Crystal record: K2Na2TiTe4 (C222)

K2Na2TiTe4 was modelled from Cs2Na2TiTe4 (C222; itself a constructed crystal) by replacing Cs by K.

How was it computed?
Our DFT code relaxed the cell in HSE06, with our DFT code's soft PAW datasets, plane waves to 420 eV, Gaussian smearing of 0.02 eV, and energies, forces and stresses corrected to twice the k-points along each axis by r2SCAN's change. That geometry also served for TM (VASP). A copy was also relaxed with r2SCAN (our DFT code) and the machine-learned potential PET-MAD-S 1.6.

Computing times, on virtual CPUs of a shared Intel Xeon server
Method | k-points | One run
HSE06 (our DFT code) | 3×3×3 | 3.3 min on 2 CPUs
r2SCAN (our DFT code) | 4×4×4 | 2.7 min on 2 CPUs
TM (VASP) | 4×4×4 | not given
r2SCANh (VASP) | 2×2×2 | not given
PET-MAD-S 1.6 | n/a | under 1 s on 1 CPU
One run is the wall time to compute the 9-atom cell from scratch, at fixed geometry with those k-points, plus any analysis of its bands, orbitals and charges, which differs between methods. Semilocal runs correct the energies, forces and stresses of HSE06 (our DFT code) for a coarse k-mesh, and a single run's time leaves them out.

Spin-orbit coupling is left out of the properties listed below, though the crystal holds Te. TM is Tao and Mo's meta-GGA, which comes from an expansion of the density matrix. TM typically makes a semiconductor's gap 1.0 eV too narrow. The HSE06 k-mesh is coarse, which can put its gap about 0.05 eV off.

Where are the atoms?
The crystal is orthorhombic (C222). Its primitive cell in extended XYZ format, in Å:
9
Lattice="3.517 -7.3588 0 3.517 7.3588 0 0 0 7.2912" pbc="T T T"
Na 0 0 0
Na 3.517 0 3.646
Ti 3.517 0 0
Te 4.947 -1.61 5.8
Te 2.087 1.61 5.8
Te 4.947 1.61 1.491
Te 2.087 -1.61 1.491
K 1.759 3.679 1.469
K 1.759 -3.679 5.822

K has 4 Te at 3.63 to 3.80 Å.

What does the calculation predict?
Property | HSE06 | r2SCAN | PET-MAD-S 1.6 | TM
Band gap (eV) | 2.19 | 1.50 | n/a | 1.45
Formation energy (eV/atom) | −1.015 | −1.066 | −1.091 | n/a
Volume per atom (Å³) | 41.93 | 40.81 | 39.68 | n/a
Harmonic-mean hole mass (m_e) | n/a | 0.92 | n/a | 0.98
Highest TO phonon at Γ (cm⁻¹) | 292 | 288 | 284 | n/a

In HSE06 the gap is direct.

What is known of its stability?
At 0 K, HSE06 finds a vibration that is very soft or unstable.